Relaxed structures: amorphous Al0.5Be0.5O1.07N0.12 on GaN

The learned potential PET-MAD made the insulator by melting and quenching. DFT then relaxed each cell, the stacks only partly.

A periodic stack with two interfaces, and hydrogen caps where the channel is cut (Al33Be33Ga120H18N129O78), relaxed in r2SCAN:
411
Lattice="9.5674 5.5237 0 -9.5674 5.5237 0 0 0 45.1745" pbc="T T T"
Ga -1.62 2.775 0.004
Ga 4.785 2.787 0.035
Ga -6.305 5.493 0
Ga -3.213 5.462 0.049
Ga -0.094 5.502 0.035
Ga 6.459 5.588 0.044
Ga 4.725 8.23 0.04
Ga 3.169 5.482 0.063
N -0.003 1.809 0.579
N 1.543 4.545 0.601
N 4.834 4.634 0.633
N -3.209 7.347 0.605
N -6.368 7.356 0.641
N -0.054 7.361 0.637
N 1.648 10.05 0.568
N -3.211 1.873 0.681
N -4.798 4.543 0.681
N -1.629 4.577 0.723
N 3.143 7.303 0.697
N -1.555 10.111 0.668
Ga 0 1.84 2.567
Ga 3.188 1.84 2.593
Ga -3.193 1.851 2.608
Ga -4.787 4.593 2.61
Ga -1.599 4.599 2.625
Ga 1.583 4.592 2.577
Ga 4.794 4.613 2.595
Ga -3.188 7.364 2.582
Ga -0.005 7.371 2.583
Ga 3.18 7.362 2.612
Ga -1.586 10.124 2.601
Ga 1.605 10.109 2.555
N 0 0 3.237
N -4.784 2.762 3.237
N -1.595 2.762 3.237
N 1.595 2.762 3.237
N 4.784 2.762 3.237
N -6.378 5.524 3.237
N -3.189 5.524 3.237
N 0 5.524 3.237
N 3.189 5.524 3.237
N 6.378 5.524 3.237
N -1.595 8.286 3.237
N 1.595 8.286 3.237
Ga 0 0 5.194
Ga -4.784 2.762 5.194
Ga -1.595 2.762 5.194
Ga 1.595 2.762 5.194
Ga 4.784 2.762 5.194
Ga -6.378 5.524 5.194
Ga -3.189 5.524 5.194
Ga 0 5.524 5.194
Ga 3.189 5.524 5.194
Ga 6.378 5.524 5.194
Ga -1.595 8.286 5.194
Ga 1.595 8.286 5.194
N -3.189 1.841 5.834
N 0 1.841 5.834
N 3.189 1.841 5.834
N -7.973 4.603 5.834
N -4.784 4.603 5.834
N -1.595 4.603 5.834
N 1.595 4.603 5.834
N 4.784 4.603 5.834
N 7.973 4.603 5.834
N -3.189 7.365 5.834
N 0 7.365 5.834
N 3.189 7.365 5.834
Ga -3.189 1.841 7.791
Ga 0 1.841 7.791
Ga 3.189 1.841 7.791
Ga -7.973 4.603 7.791
Ga -4.784 4.603 7.791
Ga -1.595 4.603 7.791
Ga 1.595 4.603 7.791
Ga 4.784 4.603 7.791
Ga 7.973 4.603 7.791
Ga -3.189 7.365 7.791
Ga 0 7.365 7.791
Ga 3.189 7.365 7.791
N 0 0 8.432
N -4.784 2.762 8.432
N -1.595 2.762 8.432
N 1.595 2.762 8.432
N 4.784 2.762 8.432
N -6.378 5.524 8.432
N -3.189 5.524 8.432
N 0 5.524 8.432
N 3.189 5.524 8.432
N 6.378 5.524 8.432
N -1.595 8.286 8.432
N 1.595 8.286 8.432
Ga 0 0 10.389
Ga -4.784 2.762 10.389
Ga -1.595 2.762 10.389
Ga 1.595 2.762 10.389
Ga 4.784 2.762 10.389
Ga -6.378 5.524 10.389
Ga -3.189 5.524 10.389
Ga 0 5.524 10.389
Ga 3.189 5.524 10.389
Ga 6.378 5.524 10.389
Ga -1.595 8.286 10.389
Ga 1.595 8.286 10.389
N -3.189 1.841 11.029
N 0 1.841 11.029
N 3.189 1.841 11.029
N -7.973 4.603 11.029
N -4.784 4.603 11.029
N -1.595 4.603 11.029
N 1.595 4.603 11.029
N 4.784 4.603 11.029
N 7.973 4.603 11.029
N -3.189 7.365 11.029
N 0 7.365 11.029
N 3.189 7.365 11.029
H -3.189 1.841 12.049
H 0 1.841 12.049
H 3.189 1.841 12.049
H -7.973 4.603 12.049
H -1.595 4.603 12.049
H 4.784 4.603 12.049
H -3.189 7.365 12.049
H 0 7.365 12.049
H 3.189 7.365 12.049
H -3.189 1.841 16.009
H 0 1.841 16.009
H 3.189 1.841 16.009
H -7.973 4.603 16.009
H -1.595 4.603 16.009
H 4.784 4.603 16.009
H -3.189 7.365 16.009
H 0 7.365 16.009
H 3.189 7.365 16.009
N -3.189 1.841 17.029
N 0 1.841 17.029
N 3.189 1.841 17.029
N -7.973 4.603 17.029
N -4.784 4.603 17.029
N -1.595 4.603 17.029
N 1.595 4.603 17.029
N 4.784 4.603 17.029
N 7.973 4.603 17.029
N -3.189 7.365 17.029
N 0 7.365 17.029
N 3.189 7.365 17.029
Ga 0 0 17.669
Ga -4.784 2.762 17.669
Ga -1.595 2.762 17.669
Ga 1.595 2.762 17.669
Ga 4.784 2.762 17.669
Ga -6.378 5.524 17.669
Ga -3.189 5.524 17.669
Ga 0 5.524 17.669
Ga 3.189 5.524 17.669
Ga 6.378 5.524 17.669
Ga -1.595 8.286 17.669
Ga 1.595 8.286 17.669
N 0 0 19.626
N -4.784 2.762 19.626
N -1.595 2.762 19.626
N 1.595 2.762 19.626
N 4.784 2.762 19.626
N -6.378 5.524 19.626
N -3.189 5.524 19.626
N 0 5.524 19.626
N 3.189 5.524 19.626
N 6.378 5.524 19.626
N -1.595 8.286 19.626
N 1.595 8.286 19.626
Ga -3.189 1.841 20.266
Ga 0 1.841 20.266
Ga 3.189 1.841 20.266
Ga -7.973 4.603 20.266
Ga -4.784 4.603 20.266
Ga -1.595 4.603 20.266
Ga 1.595 4.603 20.266
Ga 4.784 4.603 20.266
Ga 7.973 4.603 20.266
Ga -3.189 7.365 20.266
Ga 0 7.365 20.266
Ga 3.189 7.365 20.266
N -3.189 1.841 22.223
N 0 1.841 22.223
N 3.189 1.841 22.223
N -7.973 4.603 22.223
N -4.784 4.603 22.223
N -1.595 4.603 22.223
N 1.595 4.603 22.223
N 4.784 4.603 22.223
N 7.973 4.603 22.223
N -3.189 7.365 22.223
N 0 7.365 22.223
N 3.189 7.365 22.223
Ga 0 0 22.863
Ga -4.784 2.762 22.863
Ga -1.595 2.762 22.863
Ga 1.595 2.762 22.863
Ga 4.784 2.762 22.863
Ga -6.378 5.524 22.863
Ga -3.189 5.524 22.863
Ga 0 5.524 22.863
Ga 3.189 5.524 22.863
Ga 6.378 5.524 22.863
Ga -1.595 8.286 22.863
Ga 1.595 8.286 22.863
N 0 0 24.82
N -4.784 2.762 24.82
N -1.595 2.762 24.82
N 1.595 2.762 24.82
N 4.784 2.762 24.82
N -6.378 5.524 24.82
N -3.189 5.524 24.82
N 0 5.524 24.82
N 3.189 5.524 24.82
N 6.378 5.524 24.82
N -1.595 8.286 24.82
N 1.595 8.286 24.82
Ga 0.004 1.831 25.445
Ga 1.601 4.611 25.44
Ga 4.773 4.608 25.417
Ga 3.189 1.843 25.459
Ga -3.199 1.86 25.461
Ga -7.959 4.598 25.484
Ga -4.781 4.615 25.535
Ga -1.599 4.588 25.493
Ga 7.981 4.611 25.46
Ga -3.197 7.365 25.49
Ga 0.004 7.368 25.45
Ga 3.191 7.385 25.473
N 4.746 4.656 27.318
N 0.038 1.798 27.374
N -3.22 1.901 27.407
N 3.186 1.888 27.388
N -7.914 4.591 27.428
N 7.984 4.646 27.416
N 1.599 4.651 27.367
N -0.027 7.367 27.384
N 3.2 7.463 27.401
N -1.594 4.526 27.489
N -3.218 7.391 27.479
N -4.751 4.686 27.558
Ga 6.33 5.554 27.913
Ga 1.576 2.816 27.964
Ga 4.742 2.861 28.017
Ga -0.008 5.518 27.984
Ga 3.179 5.61 28.025
Ga -1.604 8.32 28.008
Ga -1.566 2.618 28.066
Ga -9.51 5.494 28.085
Ga -6.388 5.61 28.138
Ga 1.573 8.276 28.091
Ga -4.785 2.828 28.162
Ga -3.114 5.558 28.193
O 6.042 5.635 29.714
O -1.306 1.791 29.802
O 1.482 2.797 29.811
O 4.303 3.291 29.784
O 0.123 5.412 29.845
O -1.504 8.384 29.85
N 3.189 5.907 29.883
O -6.625 6.114 29.935
O 1.23 7.976 29.942
O 0.365 10.48 29.858
O -4.9 2.869 30.041
O -2.538 5.772 30.005
Be 2.953 2.302 30.284
Be 4.58 5.033 30.257
Be 7.292 6.211 30.425
Be -0.074 8.984 30.399
Al 1.506 6.263 30.539
Be 3.764 7.264 30.513
Al 0.098 2.368 30.88
Al -1.185 5.058 31.016
Al -7.909 5.436 31.009
Al -2.335 7.322 30.969
Be 4.667 3.325 31.466
O 3.351 2.426 31.807
O 4.809 4.846 31.815
O -3.761 7.78 31.801
O 1.039 1.283 31.938
Al -4.74 3.356 31.944
N -0.803 3.571 31.907
O -4.646 5.047 31.894
O 7.431 5.723 31.88
O -0.367 9.203 31.913
O 3.627 7.508 32.077
O -1.323 6.456 32.175
O 1.289 6.053 32.279
O -7.484 4.389 32.398
Al -5.023 6.634 32.364
O -3.382 2.342 32.499
Al 5.847 6.048 32.64
Be -1.436 10.1 32.571
Be -1.877 2.709 32.806
Be 2.236 2.066 32.966
Al 2.426 7 33.224
Al 0.534 9.428 33.424
Be -0.017 3.557 33.483
Al -0.157 6.512 33.563
O 1.49 3.187 33.768
Al -6.592 4.885 33.894
N -6.059 6.601 33.894
O 1.039 7.822 33.968
O -1.037 2.529 34.091
O -5.367 3.621 34.148
N -1.282 9.778 34.139
N 5.585 5.622 34.389
O -0.029 4.967 34.542
O -2.954 5.298 34.576
Be -2.764 6.859 34.596
O -3.657 8.087 34.588
Be 4.141 5.045 34.733
O 2.817 6.013 34.711
O -8.187 4.914 34.762
Al 6.615 4.178 34.921
Al -3.936 3.944 35.131
Al 1.811 4.291 35.1
O -1.303 6.992 35.114
O 3.569 3.746 35.217
Al -5.318 7.636 35.203
Be -1.483 5.381 35.399
Be -0.469 10.193 35.433
Be 5.6 6.812 35.479
O -3.022 2.482 35.572
Be -8.478 6.102 35.744
Al -1.293 2.106 35.751
Be 3.195 6.932 35.974
N -0.502 0.55 36.182
O 2.092 1.467 36.516
O 2.555 8.253 36.493
Be -0.936 7.64 36.639
O -0.186 9.161 36.608
Be 1.069 8.25 36.728
O -4.567 4.217 36.807
O 6.025 4.312 36.769
N 4.59 6.796 36.769
O 1.562 4.265 36.897
O -2.013 5.096 36.898
N -4.713 6.988 36.86
O -0.576 2.952 37.184
O 0.449 6.913 37.154
Al -3.651 5.572 37.493
Be -6.197 6.606 37.456
Al 4.019 8.452 37.467
Al 1.145 2.528 37.643
Be -1.058 4.281 37.746
Al -3.744 8.318 37.667
Al 8.893 5.247 37.816
Al 5.653 5.741 37.837
O -2.048 7.836 37.785
Al 1.16 5.59 38.017
O -6.396 5.538 38.572
O 7.307 5.8 38.581
O 0.541 0.868 38.749
O 2.487 2.464 38.902
O -0.249 4.923 38.912
Be -1.279 8.242 39.123
O 2.402 5.93 39.174
O 3.698 8.458 39.191
O -0.374 9.522 39.211
O -3.563 5.602 39.26
Be -7.459 6.471 39.346
O -4.379 8.327 39.336
O 5.028 5.977 39.468
Be 3.653 3.169 39.708
Be 3.647 6.815 39.725
Al -6.169 4.528 39.993
Be -3.458 7.065 40.049
O -1.679 7.262 40.24
Al 0.256 10.86 40.195
Al -0.795 5.71 40.422
Al 6.65 5.84 40.355
Be -3.36 4.806 40.567
Be 2.147 5.332 40.596
N -7.585 5.532 40.837
O 3.062 4.01 40.939
O 8.475 5.869 41.146
O -4.769 4.306 41.227
O -1.985 4.694 41.225
O 0.786 5.801 41.262
O 3.436 7.053 41.313
O 6.587 4.35 41.414
O 6.348 7.347 41.39
O -4.006 6.904 41.554
Al 4.808 8.074 41.78
Al -3.394 8.408 42.293
Be -4.574 5.672 42.542
Al 8.078 4.836 42.564
Al -7.686 6.11 42.595
Be -2.313 1.824 42.668
Al 3.161 3.683 42.651
Be 0.59 6.325 42.71
Be -1.878 4.636 42.838
Be 3.019 6.885 42.853
O 1.944 2.414 43.206
O 4.725 3.105 43.343
O -9.235 5.336 43.296
O -6.093 5.65 43.308
O -1.884 8.699 43.318
O -1.762 3.067 43.36
O -3.325 5.241 43.419
O 3.041 5.296 43.385
O -0.564 5.579 43.426
O 1.554 7.4 43.365
O 7.189 6.019 43.546
O 4.33 7.868 43.45
Ga 1.592 2.698 45.116
Ga 1.571 8.155 45.094
Ga -1.623 8.288 45.154
Ga 0.044 10.996 45.161

A periodic stack with two interfaces, and hydrogen caps where the channel is cut (Al33Be33Ga120H18N129O78), relaxed in r2SCAN:
411
Lattice="9.5674 5.5237 0 -9.5674 5.5237 0 0 0 46.0035" pbc="T T T"
Ga 4.779 2.778 0.049
Ga 1.647 8.226 0.018
Ga -1.54 8.363 0.045
Ga -1.641 2.728 0.128
Ga 6.429 5.539 0.152
Ga 3.196 5.577 0.266
N 3.117 1.885 0.505
N -7.891 4.598 0.525
N -4.786 4.637 0.576
N -1.601 4.615 0.585
N -3.161 7.379 0.568
N 0.005 7.366 0.643
N 0.008 1.884 0.719
N 4.819 4.586 0.735
N 1.549 4.685 0.654
N 8.086 4.686 0.664
N 3.231 7.43 0.744
N 6.332 7.36 0.739
Ga 3.167 1.841 2.535
Ga -7.956 4.603 2.541
Ga -4.788 4.605 2.543
Ga 0.003 1.843 2.62
Ga -1.59 4.613 2.562
Ga 1.571 4.608 2.595
Ga 4.793 4.597 2.65
Ga 7.996 4.618 2.604
Ga -3.182 7.361 2.567
Ga 0.006 7.356 2.578
Ga 3.199 7.389 2.64
Ga 6.364 7.369 2.639
N 0 0 3.237
N -4.784 2.762 3.237
N -1.595 2.762 3.237
N 1.595 2.762 3.237
N 4.784 2.762 3.237
N -6.378 5.524 3.237
N -3.189 5.524 3.237
N 0 5.524 3.237
N 3.189 5.524 3.237
N 6.378 5.524 3.237
N -1.595 8.286 3.237
N 1.595 8.286 3.237
Ga 0 0 5.194
Ga -4.784 2.762 5.194
Ga -1.595 2.762 5.194
Ga 1.595 2.762 5.194
Ga 4.784 2.762 5.194
Ga -6.378 5.524 5.194
Ga -3.189 5.524 5.194
Ga 0 5.524 5.194
Ga 3.189 5.524 5.194
Ga 6.378 5.524 5.194
Ga -1.595 8.286 5.194
Ga 1.595 8.286 5.194
N -3.189 1.841 5.835
N 0 1.841 5.835
N 3.189 1.841 5.835
N -7.973 4.603 5.835
N -4.784 4.603 5.835
N -1.595 4.603 5.835
N 1.595 4.603 5.835
N 4.784 4.603 5.835
N 7.973 4.603 5.835
N -3.189 7.365 5.835
N 0 7.365 5.835
N 3.189 7.365 5.835
Ga -3.189 1.841 7.792
Ga 0 1.841 7.792
Ga 3.189 1.841 7.792
Ga -7.973 4.603 7.792
Ga -4.784 4.603 7.792
Ga -1.595 4.603 7.792
Ga 1.595 4.603 7.792
Ga 4.784 4.603 7.792
Ga 7.973 4.603 7.792
Ga -3.189 7.365 7.792
Ga 0 7.365 7.792
Ga 3.189 7.365 7.792
N 0 0 8.432
N -4.784 2.762 8.432
N -1.595 2.762 8.432
N 1.595 2.762 8.432
N 4.784 2.762 8.432
N -6.378 5.524 8.432
N -3.189 5.524 8.432
N 0 5.524 8.432
N 3.189 5.524 8.432
N 6.378 5.524 8.432
N -1.595 8.286 8.432
N 1.595 8.286 8.432
Ga 0 0 10.389
Ga -4.784 2.762 10.389
Ga -1.595 2.762 10.389
Ga 1.595 2.762 10.389
Ga 4.784 2.762 10.389
Ga -6.378 5.524 10.389
Ga -3.189 5.524 10.389
Ga 0 5.524 10.389
Ga 3.189 5.524 10.389
Ga 6.378 5.524 10.389
Ga -1.595 8.286 10.389
Ga 1.595 8.286 10.389
N -3.189 1.841 11.029
N 0 1.841 11.029
N 3.189 1.841 11.029
N -7.973 4.603 11.029
N -4.784 4.603 11.029
N -1.595 4.603 11.029
N 1.595 4.603 11.029
N 4.784 4.603 11.029
N 7.973 4.603 11.029
N -3.189 7.365 11.029
N 0 7.365 11.029
N 3.189 7.365 11.029
H -3.189 1.841 12.049
H 0 1.841 12.049
H 3.189 1.841 12.049
H -7.973 4.603 12.049
H -1.595 4.603 12.049
H 4.784 4.603 12.049
H -3.189 7.365 12.049
H 0 7.365 12.049
H 3.189 7.365 12.049
H -3.189 1.841 16.009
H 0 1.841 16.009
H 3.189 1.841 16.009
H -7.973 4.603 16.009
H -1.595 4.603 16.009
H 4.784 4.603 16.009
H -3.189 7.365 16.009
H 0 7.365 16.009
H 3.189 7.365 16.009
N -3.189 1.841 17.029
N 0 1.841 17.029
N 3.189 1.841 17.029
N -7.973 4.603 17.029
N -4.784 4.603 17.029
N -1.595 4.603 17.029
N 1.595 4.603 17.029
N 4.784 4.603 17.029
N 7.973 4.603 17.029
N -3.189 7.365 17.029
N 0 7.365 17.029
N 3.189 7.365 17.029
Ga 0 0 17.669
Ga -4.784 2.762 17.669
Ga -1.595 2.762 17.669
Ga 1.595 2.762 17.669
Ga 4.784 2.762 17.669
Ga -6.378 5.524 17.669
Ga -3.189 5.524 17.669
Ga 0 5.524 17.669
Ga 3.189 5.524 17.669
Ga 6.378 5.524 17.669
Ga -1.595 8.286 17.669
Ga 1.595 8.286 17.669
N 0 0 19.626
N -4.784 2.762 19.626
N -1.595 2.762 19.626
N 1.595 2.762 19.626
N 4.784 2.762 19.626
N -6.378 5.524 19.626
N -3.189 5.524 19.626
N 0 5.524 19.626
N 3.189 5.524 19.626
N 6.378 5.524 19.626
N -1.595 8.286 19.626
N 1.595 8.286 19.626
Ga -3.189 1.841 20.266
Ga 0 1.841 20.266
Ga 3.189 1.841 20.266
Ga -7.973 4.603 20.266
Ga -4.784 4.603 20.266
Ga -1.595 4.603 20.266
Ga 1.595 4.603 20.266
Ga 4.784 4.603 20.266
Ga 7.973 4.603 20.266
Ga -3.189 7.365 20.266
Ga 0 7.365 20.266
Ga 3.189 7.365 20.266
N -3.189 1.841 22.223
N 0 1.841 22.223
N 3.189 1.841 22.223
N -7.973 4.603 22.223
N -4.784 4.603 22.223
N -1.595 4.603 22.223
N 1.595 4.603 22.223
N 4.784 4.603 22.223
N 7.973 4.603 22.223
N -3.189 7.365 22.223
N 0 7.365 22.223
N 3.189 7.365 22.223
Ga 0 0 22.863
Ga -4.784 2.762 22.863
Ga -1.595 2.762 22.863
Ga 1.595 2.762 22.863
Ga 4.784 2.762 22.863
Ga -6.378 5.524 22.863
Ga -3.189 5.524 22.863
Ga 0 5.524 22.863
Ga 3.189 5.524 22.863
Ga 6.378 5.524 22.863
Ga -1.595 8.286 22.863
Ga 1.595 8.286 22.863
N 0 0 24.82
N -4.784 2.762 24.82
N -1.595 2.762 24.82
N 1.595 2.762 24.82
N 4.784 2.762 24.82
N -6.378 5.524 24.82
N -3.189 5.524 24.82
N 0 5.524 24.82
N 3.189 5.524 24.82
N 6.378 5.524 24.82
N -1.595 8.286 24.82
N 1.595 8.286 24.82
Ga -7.978 4.606 25.445
Ga -4.782 4.603 25.445
Ga -6.38 7.362 25.417
Ga -3.195 7.355 25.429
Ga -0.01 1.827 25.464
Ga -1.594 4.598 25.506
Ga 1.611 4.613 25.462
Ga 4.789 4.618 25.495
Ga 7.963 4.604 25.451
Ga -0.001 7.353 25.479
Ga 3.189 7.361 25.469
Ga 6.379 7.355 25.516
N -6.401 7.339 27.345
N -3.234 7.303 27.347
N -0.03 1.779 27.418
N -4.793 4.599 27.381
N 1.654 4.595 27.394
N 3.177 7.366 27.408
N -1.621 10.076 27.355
N 1.585 10.121 27.378
N -1.6 4.569 27.516
N 4.803 4.611 27.454
N -0.015 7.301 27.466
N 6.36 7.34 27.52
Ga 1.582 2.734 27.911
Ga 4.759 2.75 27.936
Ga -4.813 2.784 28.036
Ga -6.397 5.507 27.979
Ga -1.649 8.235 27.968
Ga 1.565 8.29 28.002
Ga -1.597 2.7 28.135
Ga -3.227 5.501 28.067
Ga 0.052 5.45 28.12
Ga -0.043 10.952 28.059
Ga 6.426 5.448 28.229
Ga 3.237 5.542 28.168
O -2.078 8.162 29.747
O 1.564 2.599 29.801
O -4.984 8.05 29.775
O -0.191 10.369 29.807
O -5.137 3.144 29.87
O 0.421 4.892 29.872
O -3.589 5.636 29.943
O -6.379 5.673 29.863
O 1.666 8.446 29.851
O -1.197 2.55 30.005
N 6.69 5.306 30.1
N 3.294 5.835 30.088
Be 0.186 3.345 30.175
Al 3.031 1.847 30.433
Be -1.651 9.61 30.435
Al -3.442 7.357 30.512
Al 3.097 7.643 30.538
Be 1.807 5.161 30.65
Be 0.999 9.716 30.551
Al -5 4.737 30.727
Al -1.958 1.21 31.053
Al 5.051 5.54 31.116
O 5.954 7.041 31.738
O -1.323 9.193 31.892
O 3.071 2.107 32.125
O 1.643 4.715 32.113
O 1.262 9.908 32.06
O -3.865 7.46 32.171
O 2.986 7.894 32.223
O -0.796 1.107 32.45
N -5.401 4.893 32.477
N 4.578 4.551 32.602
Be 0.064 8.698 32.567
Be -6.866 3.977 32.742
Be -5.241 6.657 32.737
Be 5.673 3.324 32.856
Al 2.955 3.736 32.867
O 0.212 7.114 32.949
Be -3.714 2.257 33.091
Be -9.137 5.569 33.148
Be 1.174 5.886 33.093
Be -1.66 9.632 33.319
Be -1.034 2.403 33.38
O -2.453 3 33.505
O 6.563 3.988 33.93
Al 3.12 7.365 33.904
O -0.256 9.741 33.923
O 4.839 7.097 34.047
Be -4.936 5.076 34.093
O -0.035 3.151 34.241
Al 5.39 5.356 34.232
Be -0.746 6.776 34.218
O 1.312 0.772 34.256
O 2.237 5.881 34.289
O -5.127 6.609 34.296
O -1.744 5.717 34.424
O 2.339 8.873 34.422
Be 1.151 2.294 34.63
O 2.627 3.112 34.578
Al -2.441 4.219 34.839
Be -6.209 7.189 35.104
O -4.249 4.171 35.169
Al 0.739 9.059 35.211
O -0.14 7.544 35.482
O 4.312 4.954 35.624
O 6.631 5.941 35.641
Al 2.509 4.605 35.71
Be -0.101 3.486 35.935
Be -8.288 6.127 35.851
O 0.886 2.157 36.318
O 0.778 4.914 36.299
Be -4.728 3.373 36.442
N -1.711 3.456 36.392
O -6.614 6.428 36.445
O 0.58 10.35 36.431
Be 5.508 5.323 36.492
Al -2.363 1.76 36.675
Al -0.019 6.412 36.836
O -6.08 3.751 37.18
Be -0.761 10.563 37.189
O 2.832 3.698 37.344
O 5.591 7.789 37.315
O -1.284 0.858 37.731
Al 2.147 2.076 37.73
Al -5.646 5.443 37.709
O -3.852 5.313 37.754
O -1.497 6.054 37.766
O -1.37 9.253 37.801
Al -2.254 4.366 37.914
O 0.913 7.642 37.853
O 5.513 4.987 37.992
Be -2.958 6.572 38.009
O 3.42 6.464 38.075
Al 2.616 8.045 38.178
Al 3.713 4.725 38.418
Be 4.94 6.97 38.478
Be -0.061 8.702 38.476
O -3.544 7.771 38.744
Al -2.861 9.38 38.704
Be -0.516 1.283 39.045
O 0.979 1.643 39.026
N -6.188 6.599 39.023
O -2.134 3.641 39.467
O 2.922 8.796 39.712
O 0.288 9.428 39.74
Be -7.554 6.305 39.862
Al -4.949 7.633 39.929
N 4.008 3.953 40.026
O 5.033 7.007 40.023
O -0.99 0.732 40.349
O 6.825 4.365 40.392
Al 5.28 5.363 40.734
Be 4.109 8.307 40.774
Al -0.94 10.076 40.921
Al 1.679 9.096 41.01
Al -2.675 3.539 41.094
O -7.783 5.476 41.278
O -4.364 3.982 41.498
O -4.415 7.154 41.536
Al 2.973 4.173 41.558
O 1.391 4.788 41.739
Be -1.328 1.217 41.774
O -2.656 2.014 42.03
O 2.998 8.14 41.964
O 0.195 8.587 41.952
O -1.499 4.486 42.19
N 4.262 5.407 42.237
O -0.019 2.156 42.327
O 2.69 2.413 42.421
O 8.325 5.282 42.527
Al 1.434 1.105 42.564
Al 0.174 3.966 42.568
Al -5.33 7.234 42.966
Al -4.645 4.328 43.222
Al 3.429 7.073 43.303
Be -1.838 5.4 43.362
Be -3.066 2.093 43.514
Al 0.096 7.767 43.467
Be 7.737 4.556 43.677
Al 4.786 4.704 43.776
Be -0.268 2.064 43.944
O -5.81 5.665 43.852
O -3.218 5.259 44.041
O -0.589 6.135 44.025
N 4.932 8.151 44.038
O 4.726 2.949 44.175
O 1.718 7.729 44.229
O 0.788 0.82 44.277
O 6.409 5.129 44.329
O -1.168 8.785 44.272
O -1.764 2.111 44.408
O 0.48 3.497 44.362
O 3.474 5.652 44.504
Ga -0.042 5.548 45.838
Ga -6.329 5.569 45.81
Ga 1.462 2.895 45.919
Ga -3.189 5.514 45.925
Ga 4.803 8.264 45.933
Ga 0.145 0.104 45.968
